Relaxed structures from a DFT study of an O vacancy near the interface of SiO2 on Si(001) (model 2)

They can include metastable forms and reference structures, such as a clean host or a free molecule. Learned potentials proposed many of the starting structures, and made any amorphous part.

A periodic cell (H6O83Si167, charge +2), relaxed in r2SCAN:
256
Lattice="12.1738 0 0 0 12.1738 0 0.0833 -0.0539 29.9199" pbc="T T T"
H 12.14 8.159 0.052
Si 9.068 6.925 0.175
Si 7.021 10.729 0.517
Si 4.133 5.243 0.627
O 7.857 7.898 0.676
Si 0.927 0.399 0.814
O 8.622 5.537 0.889
H 3.514 1.224 1.113
Si 10.075 2.991 1.083
O 3.893 6.788 1.058
Si 11.16 7.735 1.068
Si 4.904 1.744 1.192
Si 0.039 4.084 1.185
O 2.029 11.406 1.151
Si 10.901 11.63 1.261
Si 7.311 8.83 1.919
O 2.97 9.079 1.902
Si 6.139 0.035 2.192
Si 8.736 4.577 2.211
Si 1.13 2.325 2.293
Si 4.742 3.747 2.34
Si 12.052 6.048 2.442
Si 3.544 7.631 2.405
Si 9.909 1.131 2.485
Si 10.977 9.628 2.453
Si 2.501 10.548 2.454
Si 6.735 4.258 3.518
Si 5.588 7.987 3.52
Si 7.913 0.648 3.634
Si 9.015 9.174 3.628
Si 4.35 11.488 3.613
Si 2.962 2.997 3.66
Si 1.782 6.652 3.7
Si 10.271 5.446 3.809
Si 0.608 10.208 3.833
Si 11.638 1.809 3.87
Si 6.124 6.107 4.893
Si 3.669 1.153 4.972
Si 7.294 2.466 4.988
Si 2.391 4.817 5.045
Si 9.626 7.329 5.037
Si 4.923 9.699 5.015
Si 8.471 10.978 5.021
Si 0.025 12.09 5.131
Si 10.962 3.646 5.159
Si 1.211 8.406 5.16
Si 4.276 5.469 6.309
Si 1.88 0.563 6.412
Si 5.474 1.822 6.353
Si 9.093 3.03 6.425
Si 7.836 6.694 6.413
Si 11.474 7.88 6.437
Si 3.078 9.086 6.41
Si 6.684 10.355 6.419
Si 10.314 11.535 6.417
Si 0.605 4.266 6.484
Si 4.868 3.65 7.721
Si 3.661 7.255 7.749
Si 6.068 0.001 7.755
Si 9.714 1.189 7.772
Si 1.237 2.391 7.774
Si 8.488 4.866 7.77
Si 12.134 6.081 7.817
Si 7.255 8.517 7.778
Si 10.914 9.713 7.792
Si 2.454 10.907 7.779
Si 7.895 0.586 9.126
Si 11.564 1.784 9.12
Si 3.048 3.04 9.12
Si 6.66 4.253 9.134
Si 1.804 6.721 9.128
Si 5.427 7.916 9.147
Si 9.075 9.122 9.145
Si 0.598 10.335 9.127
Si 4.261 11.57 9.136
Si 10.293 5.468 9.16
Si 3.638 1.202 10.503
Si 7.261 2.395 10.475
Si 10.93 3.605 10.466
Si 2.42 4.874 10.458
Si 6.077 6.098 10.489
Si 9.709 7.314 10.507
Si 1.2 8.529 10.523
Si 4.826 9.74 10.517
Si 8.491 10.943 10.513
Si 12.166 12.134 10.517
Si 9.088 2.977 11.818
Si 0.573 4.266 11.797
Si 4.228 5.499 11.827
Si 1.828 0.575 11.886
Si 5.451 1.803 11.882
Si 7.873 6.743 11.867
Si 11.518 7.958 11.872
Si 2.997 9.188 11.906
Si 6.65 10.373 11.861
Si 10.338 11.513 11.881
Si 1.223 2.451 13.145
Si 8.48 4.835 13.103
Si 12.102 6.083 13.144
Si 9.681 1.147 13.21
Si 4.862 3.675 13.177
Si 3.651 7.325 13.189
Si 7.323 8.604 13.243
Si 10.957 9.737 13.345
Si 5.983 12.13 13.279
Si 2.384 10.953 13.377
Si 1.747 6.743 14.438
Si 11.564 1.815 14.454
Si 3.038 3.057 14.524
Si 6.686 4.293 14.527
Si 10.243 5.457 14.474
Si 5.48 7.982 14.54
Si 7.833 0.523 14.592
Si 9.113 9.19 14.719
Si 0.561 10.379 14.809
Si 4.216 11.519 14.782
Si 7.321 2.446 15.814
Si 10.938 3.62 15.77
Si 2.497 4.973 15.755
Si 6.325 6.215 15.84
Si 9.374 7.136 15.89
Si 3.592 1.301 15.992
Si 1.125 8.374 16.019
Si 12.105 0.193 16.054
Si 4.845 9.597 16.147
Si 8.477 11.012 16.17
O 7.841 6.665 16.44
Si 0.541 4.454 17.039
Si 9.256 2.657 17.128
Si 4.182 6.042 17.062
Si 5.502 1.986 17.209
Si 11.446 7.303 17.166
Si 10.056 0.339 17.284
Si 3.201 8.244 17.319
Si 1.715 1.004 17.418
O 12.067 5.857 17.607
Si 6.765 9.974 17.55
O 5.19 3.322 18.07
O 6.002 0.868 18.261
H 2.12 12.02 18.252
O 8.925 3.517 18.503
O 11.304 8.058 18.581
Si 1.333 3.054 18.74
Si 4.205 4.412 18.748
O 3.037 8.538 18.923
Si 6.082 11.626 19.032
O 9.926 10.205 19.101
O 2.805 3.693 19.155
Si 7.265 8.421 19.387
Si 10.525 11.677 19.425
O 6.272 7.122 19.477
O 8.827 7.925 19.533
Si 10.247 8.71 19.591
O 4.62 11.297 19.645
O 12.11 11.655 19.821
Si 9.011 3.279 20.112
O 4.915 4.922 20.102
O 7.158 11.764 20.237
O 10.572 2.96 20.397
O 8.088 2.013 20.474
Si 2.977 8.311 20.533
H 6.953 9.243 20.578
O 2.41 -0.017 20.721
O 9.737 0.034 20.739
Si 5.428 6.35 20.653
Si 12.152 2.914 20.764
O 1.467 7.899 20.936
Si 8.213 0.509 21.043
O 8.441 4.504 21.01
O 4.112 7.242 21.005
O 11.035 8.828 20.986
Si 3.718 11.232 20.981
Si 0.834 -0.001 21.089
O 3.28 9.71 21.262
O 0.366 1.499 21.449
Si 12.23 8.019 21.73
O 11.643 6.528 21.849
O 0.224 4.034 21.897
O 6.414 5.976 21.889
O 4.592 11.708 22.239
Si 7.451 4.78 22.288
O 0.662 11.22 22.354
H 7.959 0.426 22.482
O 6.691 3.401 22.705
Si 12.047 5.312 22.816
O 0.239 8.776 23.152
O 8.303 5.232 23.593
O 1.182 5.748 23.638
Si 0.095 10.338 23.566
O 5.003 1.601 23.69
Si 4.634 0.038 23.768
O 10.732 10.787 23.796
O 10.887 5.13 23.907
Si 6.159 2.653 24.048
O 3.185 11.969 24.444
Si 9.493 4.755 24.591
O 5.743 11.439 24.636
O 9.558 3.146 24.748
O 7.337 1.842 24.825
O 8.227 10.633 24.751
O 5.601 6.373 24.901
O 6.324 8.898 24.912
O 0.986 10.593 24.899
O 5.525 3.768 25.016
O 3.243 5.207 24.986
Si 9.739 11.095 25.031
Si 1.654 5.38 25.127
O 9.667 0.527 25.278
Si 6.746 10.399 25.328
Si 4.758 5.105 25.449
Si 8.828 1.9 25.458
Si 2.43 11.022 25.506
O 0.984 3.955 25.562
Si 6.07 7.606 25.829
O 3.338 9.727 25.858
O 9.303 5.465 26.045
O 1.26 6.597 26.136
O 10.313 10.163 26.221
O 2.94 2.447 26.504
O 7.423 7.234 26.637
Si 1.404 2.896 26.721
O 0.479 1.54 26.8
O 4.898 7.912 26.903
O 2.205 11.761 26.928
O 8.738 2.224 27.04
O 6.694 10.525 26.967
H 3.65 2.647 27.121
O 4.763 5.152 27.07
Si 8.323 6.025 27.211
Si 3.754 8.986 27.246
Si 1.107 7.41 27.53
O 12.038 8.488 27.476
Si 11.153 9.861 27.553
Si 0.923 0.224 27.667
O 7.343 4.82 27.708
O 12.029 11.197 27.843
O 2.451 8.261 27.869
O 5.481 2.914 28.053
O 1.182 3.678 28.109
Si 5.809 4.511 28.103
O 5.516 0.284 28.249
O 4.426 10.037 28.301
Si 5.835 10.856 28.323
O 9.292 0.132 28.494
Si 8.874 1.699 28.54
O 9.156 6.601 28.489
O 0.934 6.267 28.691
O 10.035 9.767 28.76
Si 5.877 1.667 29.018
O 1.258 0.744 29.175
O 7.465 1.784 29.329
Si 1.331 4.78 29.251
O 9.886 2.62 29.404
O 5.513 5.124 29.569
Si 9.402 11.067 29.565
O 2.893 4.725 29.739

A periodic cell (H6O83Si167), relaxed in r2SCAN:
256
Lattice="12.1738 0 0 0 12.1738 0 0.0833 -0.0539 29.9199" pbc="T T T"
H 12.134 8.091 0.025
Si 9.069 6.913 0.201
Si 6.966 10.691 0.492
Si 4.133 5.227 0.681
O 7.85 7.873 0.694
Si 0.93 0.341 0.822
O 8.633 5.513 0.893
H 3.516 1.196 1.124
Si 10.068 2.971 1.1
O 3.925 6.779 1.087
Si 11.172 7.707 1.079
Si 4.903 1.72 1.218
Si 0.032 4.079 1.224
O 2.042 11.373 1.186
Si 10.882 11.58 1.216
Si 7.305 8.81 1.942
O 2.999 9.058 1.912
Si 6.136 0.002 2.201
Si 8.737 4.558 2.227
Si 1.131 2.292 2.286
Si 4.731 3.715 2.378
Si 3.56 7.612 2.443
Si 9.922 1.092 2.467
Si 12.054 6.035 2.478
Si 10.998 9.611 2.45
Si 2.517 10.515 2.492
Si 6.739 4.237 3.539
Si 5.598 7.967 3.541
Si 7.927 0.615 3.626
Si 9.034 9.155 3.617
Si 4.361 11.453 3.638
Si 2.953 2.953 3.687
Si 1.803 6.632 3.715
Si 10.268 5.427 3.827
Si 0.63 10.171 3.84
Si 11.646 1.761 3.866
Si 6.137 6.085 4.92
Si 3.682 1.119 4.994
Si 7.31 2.432 4.992
Si 4.948 9.676 5.049
Si 8.498 10.957 5.025
Si 2.394 4.789 5.059
Si 9.638 7.318 5.054
Si 0.055 12.063 5.133
Si 10.972 3.611 5.151
Si 1.226 8.383 5.184
Si 4.293 5.43 6.325
Si 1.897 0.511 6.434
Si 5.494 1.782 6.37
Si 9.118 2.992 6.428
Si 7.867 6.67 6.428
Si 11.504 7.844 6.449
Si 3.105 9.047 6.429
Si 6.719 10.321 6.432
Si 10.346 11.496 6.412
Si 0.618 4.221 6.489
Si 4.889 3.612 7.736
Si 9.755 1.152 7.764
Si 1.256 2.352 7.781
Si 8.517 4.832 7.778
Si 12.149 6.04 7.827
Si 3.686 7.22 7.769
Si 7.302 8.498 7.804
Si 10.952 9.688 7.802
Si 2.48 10.87 7.804
Si 6.098 12.139 7.774
Si 7.947 0.539 9.118
Si 11.595 1.733 9.133
Si 3.07 2.986 9.134
Si 6.704 4.207 9.136
Si 1.833 6.663 9.144
Si 10.337 5.414 9.177
Si 5.479 7.87 9.152
Si 9.14 9.086 9.168
Si 0.624 10.282 9.159
Si 4.282 11.516 9.161
Si 3.657 1.157 10.529
Si 7.324 2.345 10.463
Si 10.964 3.55 10.488
Si 2.441 4.82 10.477
Si 6.13 6.056 10.495
Si 9.765 7.27 10.525
Si 4.856 9.686 10.528
Si 8.56 10.927 10.528
Si 12.201 12.1 10.544
Si 1.225 8.472 10.553
Si 5.522 1.735 11.841
Si 9.139 2.916 11.836
Si 0.612 4.191 11.832
Si 4.286 5.442 11.807
Si 6.706 10.318 11.828
Si 1.842 0.535 11.937
Si 7.955 6.673 11.877
Si 11.565 7.873 11.935
Si 3.034 9.101 11.935
Si 10.389 11.503 11.943
Si 4.965 3.616 13.112
Si 8.567 4.772 13.133
Si 1.248 2.414 13.236
Si 12.139 5.978 13.218
Si 3.673 7.226 13.212
Si 7.375 8.56 13.197
Si 6.051 12.071 13.241
Si 9.75 1.156 13.3
Si 10.998 9.696 13.371
Si 2.417 10.894 13.387
Si 3.194 2.984 14.453
Si 6.759 4.249 14.498
Si 1.812 6.557 14.513
Si 5.552 7.913 14.481
Si 7.862 0.463 14.6
Si 11.598 1.86 14.642
Si 10.304 5.339 14.587
Si 9.127 9.138 14.708
Si 4.285 11.467 14.73
Si 0.607 10.293 14.845
Si 7.283 2.383 15.789
Si 2.724 4.818 15.804
Si 6.414 6.187 15.796
Si 3.691 1.238 15.945
Si 9.419 7.094 15.856
Si 1.174 8.234 16.012
Si 4.87 9.543 16.045
Si 12.114 0.116 16.111
Si 10.831 3.583 16.126
Si 8.456 10.933 16.18
O 7.903 6.634 16.446
Si 4.365 6.058 17.008
Si 1.731 1.224 17.213
Si 5.528 2.011 17.224
Si 9.105 2.469 17.225
Si 11.406 7.374 17.177
Si 3.268 8.208 17.228
Si 10.037 0.176 17.349
Si 6.67 9.983 17.536
Si 1.785 3.607 17.642
O 11.738 6.053 18.109
O 6.111 0.887 18.235
O 5.327 3.328 18.169
Si 11.897 4.398 18.166
O 11.169 8.648 18.176
H 2.059 0.591 18.508
O 8.703 3.265 18.633
Si 4.345 4.499 18.715
O 3.144 8.62 18.814
O 2.865 3.836 18.89
Si 5.987 11.661 19.017
O 8.824 7.943 19.205
Si 7.261 8.438 19.287
O 6.277 7.144 19.475
Si 10.226 8.702 19.482
O 4.464 11.546 19.582
Si 10.439 11.767 19.59
O 9.958 10.24 19.815
O 12.008 12.015 19.957
O 4.84 5.046 20.156
Si 8.626 3.265 20.254
O 7.037 11.724 20.259
Si 2.978 8.463 20.411
Si 11.652 3.562 20.476
H 7.113 9.217 20.537
O 9.557 0.358 20.711
Si 5.378 6.485 20.672
O 11.016 8.038 20.7
O 2.307 0.296 20.829
O 7.669 2.068 20.759
O 0.458 2.272 20.794
O 10.137 3.091 20.81
O 1.502 7.904 20.763
O 8.022 4.61 20.931
Si 3.566 11.447 20.924
Si 0.738 0.679 21.028
O 4.134 7.478 20.993
Si 7.997 0.526 21.118
O 3.075 9.92 21.089
O 11.978 4.806 21.482
Si 0.159 8.256 21.602
O 6.263 6.172 21.996
O 0.255 9.75 22.201
O 4.51 11.766 22.188
Si 7.258 4.929 22.338
O 0.343 0.192 22.528
H 7.808 0.255 22.544
O 6.486 3.598 22.843
O 12.12 7.196 22.775
Si 12.042 5.594 22.897
Si 12.182 10.951 23.253
O 8.268 5.325 23.545
O 1.241 5.203 23.623
Si 4.616 0.052 23.726
O 5.01 1.607 23.695
O 10.623 10.954 23.674
O 10.829 5.292 23.904
Si 6.09 2.704 24.129
O 3.181 12.034 24.43
O 5.712 11.378 24.541
Si 9.442 4.855 24.567
O 0.941 10.738 24.572
O 9.527 3.245 24.737
O 7.328 1.914 24.823
O 8.202 10.67 24.768
O 5.577 6.303 24.936
O 6.357 8.852 24.883
Si 9.71 11.175 24.987
O 5.421 3.692 25.207
Si 1.589 5.205 25.185
O 3.189 5.155 25.186
O 9.637 0.602 25.264
Si 6.715 10.377 25.295
Si 2.333 11.035 25.357
Si 8.82 1.985 25.456
Si 4.721 5.083 25.58
O 3.184 9.69 25.689
O 0.912 3.847 25.755
Si 6.024 7.588 25.82
O 9.222 5.539 26.028
O 1.085 6.53 26.003
O 10.367 10.226 26.12
O 2.874 2.272 26.625
O 7.32 7.23 26.721
O 4.785 7.941 26.789
O 2.072 11.653 26.822
O 0.389 1.448 26.887
Si 1.356 2.77 26.871
O 6.603 10.518 26.924
O 8.75 2.275 27.042
Si 3.622 9 27.105
H 3.62 2.579 27.151
O 4.783 5.211 27.19
Si 8.278 6.04 27.25
Si 0.999 7.338 27.42
O 11.913 8.404 27.4
Si 11.076 9.809 27.502
Si 0.875 0.109 27.691
O 2.331 8.23 27.707
O 7.349 4.798 27.756
O 11.997 11.08 27.91
O 5.457 2.911 28.086
O 5.46 0.275 28.243
Si 5.821 4.497 28.184
O 4.291 10.064 28.154
O 1.194 3.526 28.274
Si 5.732 10.834 28.285
O 9.278 0.134 28.459
Si 8.865 1.702 28.534
O 9.141 6.609 28.503
O 0.911 6.178 28.575
O 9.908 9.738 28.654
Si 5.849 1.643 29.034
O 1.31 0.614 29.168
O 7.445 1.759 29.3
Si 1.326 4.755 29.291
O 9.867 2.614 29.413
Si 9.347 11.044 29.518
O 2.898 4.764 29.746
O 5.545 5.079 29.66

A periodic cell (H6O83Si167), relaxed in r2SCAN:
256
Lattice="12.1738 0 0 0 12.1738 0 0.0833 -0.0539 29.9199" pbc="T T T"
H 12.124 8.168 0.042
Si 9.066 6.947 0.186
Si 7.032 10.744 0.532
Si 4.123 5.25 0.632
O 7.847 7.922 0.658
Si 0.927 0.412 0.819
O 8.611 5.562 0.894
O 3.869 6.796 1.041
H 3.516 1.234 1.104
Si 10.067 3.011 1.089
Si 11.159 7.754 1.077
O 2.037 11.422 1.136
Si 4.903 1.758 1.201
Si 0.032 4.103 1.2
Si 10.905 11.645 1.261
Si 7.312 8.837 1.932
O 2.978 9.097 1.873
Si 6.139 0.052 2.201
Si 8.731 4.596 2.216
Si 1.127 2.34 2.296
Si 4.735 3.761 2.347
Si 3.536 7.646 2.398
Si 2.505 10.561 2.446
Si 9.913 1.153 2.48
Si 12.049 6.069 2.452
Si 10.987 9.651 2.458
Si 6.732 4.275 3.522
Si 5.578 8 3.5
Si 7.917 0.664 3.631
Si 9.023 9.188 3.615
Si 4.344 11.496 3.608
Si 2.954 3.012 3.668
Si 1.789 6.677 3.694
Si 10.264 5.463 3.811
Si 0.627 10.223 3.823
Si 11.637 1.817 3.873
Si 6.115 6.124 4.891
Si 3.666 1.166 4.969
Si 7.293 2.48 4.986
Si 2.379 4.84 5.045
Si 9.625 7.35 5.042
Si 4.925 9.713 5.012
Si 8.477 10.994 5.014
Si 0.035 12.107 5.126
Si 10.954 3.659 5.155
Si 1.21 8.429 5.163
Si 4.275 5.479 6.306
Si 1.88 0.566 6.415
Si 5.471 1.829 6.351
Si 9.094 3.037 6.427
Si 7.84 6.704 6.403
Si 11.486 7.89 6.431
Si 3.088 9.094 6.402
Si 6.689 10.359 6.405
Si 10.319 11.542 6.403
Si 0.601 4.273 6.481
Si 6.075 0.009 7.744
Si 4.861 3.659 7.718
Si 3.661 7.27 7.746
Si 9.717 1.194 7.766
Si 1.229 2.4 7.77
Si 8.479 4.875 7.769
Si 12.122 6.091 7.816
Si 7.259 8.53 7.772
Si 10.917 9.729 7.784
Si 2.464 10.921 7.775
Si 7.898 0.585 9.12
Si 11.563 1.781 9.122
Si 3.044 3.039 9.119
Si 6.663 4.251 9.132
Si 1.811 6.717 9.122
Si 5.442 7.915 9.138
Si 9.086 9.122 9.132
Si 0.601 10.335 9.119
Si 4.269 11.567 9.13
Si 10.298 5.466 9.159
Si 3.64 1.202 10.499
Si 7.259 2.391 10.476
Si 10.92 3.603 10.469
Si 2.414 4.877 10.46
Si 6.073 6.1 10.487
Si 9.705 7.32 10.501
Si 1.203 8.536 10.512
Si 4.837 9.747 10.505
Si 8.496 10.946 10.504
Si 12.17 12.136 10.517
Si 9.091 2.966 11.82
Si 0.576 4.255 11.798
Si 4.239 5.488 11.825
Si 1.832 0.565 11.886
Si 5.451 1.794 11.88
Si 7.887 6.733 11.862
Si 11.527 7.945 11.865
Si 3.011 9.175 11.892
Si 6.659 10.365 11.856
Si 10.337 11.506 11.881
Si 1.22 2.443 13.149
Si 8.476 4.828 13.106
Si 12.102 6.077 13.144
Si 9.678 1.14 13.216
Si 4.858 3.663 13.183
Si 3.65 7.322 13.177
Si 7.322 8.6 13.235
Si 10.96 9.728 13.339
Si 5.985 12.123 13.278
Si 2.393 10.942 13.369
Si 1.764 6.72 14.43
Si 11.566 1.801 14.456
Si 3.042 3.043 14.523
Si 6.697 4.276 14.523
Si 10.25 5.439 14.476
Si 5.49 7.958 14.532
Si 7.829 0.511 14.594
Si 9.114 9.17 14.713
Si 0.568 10.359 14.803
Si 4.216 11.503 14.781
Si 7.312 2.433 15.825
Si 10.935 3.603 15.78
Si 2.481 4.952 15.761
Si 6.321 6.198 15.836
Si 9.372 7.119 15.886
Si 3.591 1.288 15.996
Si 1.131 8.353 16.009
Si 12.107 0.177 16.052
Si 4.845 9.573 16.139
Si 8.48 10.996 16.16
O 7.84 6.651 16.448
Si 0.54 4.444 17.045
Si 9.256 2.64 17.123
Si 4.186 6.018 17.062
Si 5.495 1.971 17.209
Si 11.449 7.288 17.156
Si 10.053 0.323 17.274
Si 3.203 8.22 17.313
Si 1.713 0.988 17.417
Si 6.765 9.957 17.54
O 12.061 5.845 17.625
O 5.174 3.29 18.101
O 6 0.85 18.265
H 2.107 12.005 18.259
O 8.933 3.495 18.513
O 11.313 8.061 18.571
Si 1.327 3.044 18.737
Si 4.194 4.399 18.751
O 3.036 8.528 18.923
Si 6.086 11.606 19.024
O 9.916 10.195 19.117
O 2.792 3.69 19.178
Si 7.27 8.407 19.369
Si 10.521 11.67 19.413
O 6.278 7.106 19.478
O 8.832 7.905 19.525
Si 10.249 8.696 19.579
O 4.626 11.277 19.651
O 12.106 11.64 19.826
Si 9.012 3.265 20.116
O 4.91 4.907 20.111
O 7.156 11.751 20.24
O 10.568 2.948 20.43
O 8.082 2.006 20.495
Si 2.98 8.3 20.527
Si 5.428 6.337 20.646
H 6.967 9.221 20.571
O 2.411 -0.031 20.729
O 9.739 0.031 20.734
Si 12.156 2.901 20.764
O 1.471 7.886 20.945
Si 8.213 0.495 21.04
O 8.441 4.496 21.011
O 4.116 7.234 21.008
O 11.032 8.807 20.982
Si 3.72 11.217 20.98
Si 0.832 -0.012 21.086
O 3.279 9.697 21.267
O 0.367 1.485 21.459
Si 12.229 8.005 21.727
O 0.227 4.015 21.915
O 6.411 5.968 21.89
O 11.645 6.513 21.851
O 4.589 11.698 22.242
Si 7.452 4.777 22.285
O 0.662 11.207 22.353
H 7.964 0.402 22.48
O 6.696 3.398 22.713
Si 12.049 5.299 22.82
O 0.228 8.765 23.152
O 8.305 5.236 23.589
O 1.182 5.748 23.642
Si 0.093 10.328 23.563
O 5.006 1.596 23.689
Si 4.633 0.034 23.767
O 10.731 10.786 23.797
O 10.888 5.131 23.916
Si 6.158 2.651 24.052
O 3.182 11.972 24.444
Si 9.49 4.758 24.593
O 5.74 11.435 24.639
O 9.55 3.147 24.74
O 7.331 1.842 24.837
O 8.225 10.639 24.755
O 5.606 6.375 24.905
O 6.33 8.899 24.918
O 0.989 10.585 24.894
O 5.515 3.769 25.012
O 3.244 5.223 24.991
Si 9.739 11.097 25.033
Si 1.654 5.389 25.133
O 9.667 0.531 25.274
Si 6.746 10.402 25.339
Si 8.828 1.904 25.462
Si 4.759 5.109 25.454
Si 2.428 11.024 25.506
O 0.99 3.961 25.564
Si 6.072 7.608 25.836
O 3.342 9.733 25.858
O 9.295 5.464 26.047
O 1.258 6.607 26.137
O 10.314 10.164 26.219
O 2.942 2.474 26.529
O 7.423 7.234 26.643
Si 1.399 2.909 26.736
O 0.484 1.547 26.794
O 4.895 7.916 26.903
O 2.202 11.768 26.922
O 8.749 2.235 27.038
O 6.694 10.529 26.972
O 4.766 5.156 27.072
H 3.643 2.657 27.163
Si 8.323 6.026 27.224
Si 3.757 8.997 27.251
Si 1.105 7.419 27.537
O 12.037 8.498 27.473
Si 11.148 9.87 27.56
Si 0.923 0.233 27.671
O 7.339 4.821 27.711
O 12.03 11.206 27.83
O 2.449 8.274 27.865
O 5.474 2.918 28.055
O 1.15 3.694 28.112
Si 5.805 4.514 28.114
O 5.523 0.292 28.249
O 4.432 10.047 28.3
Si 5.846 10.863 28.344
O 9.292 0.147 28.49
Si 8.878 1.714 28.545
O 9.158 6.605 28.494
O 0.938 6.276 28.691
O 10.03 9.784 28.757
Si 5.874 1.673 29.029
O 1.258 0.757 29.171
O 7.465 1.806 29.32
Si 1.324 4.787 29.268
O 9.885 2.644 29.4
O 5.507 5.134 29.571
Si 9.403 11.087 29.577
O 2.897 4.721 29.716
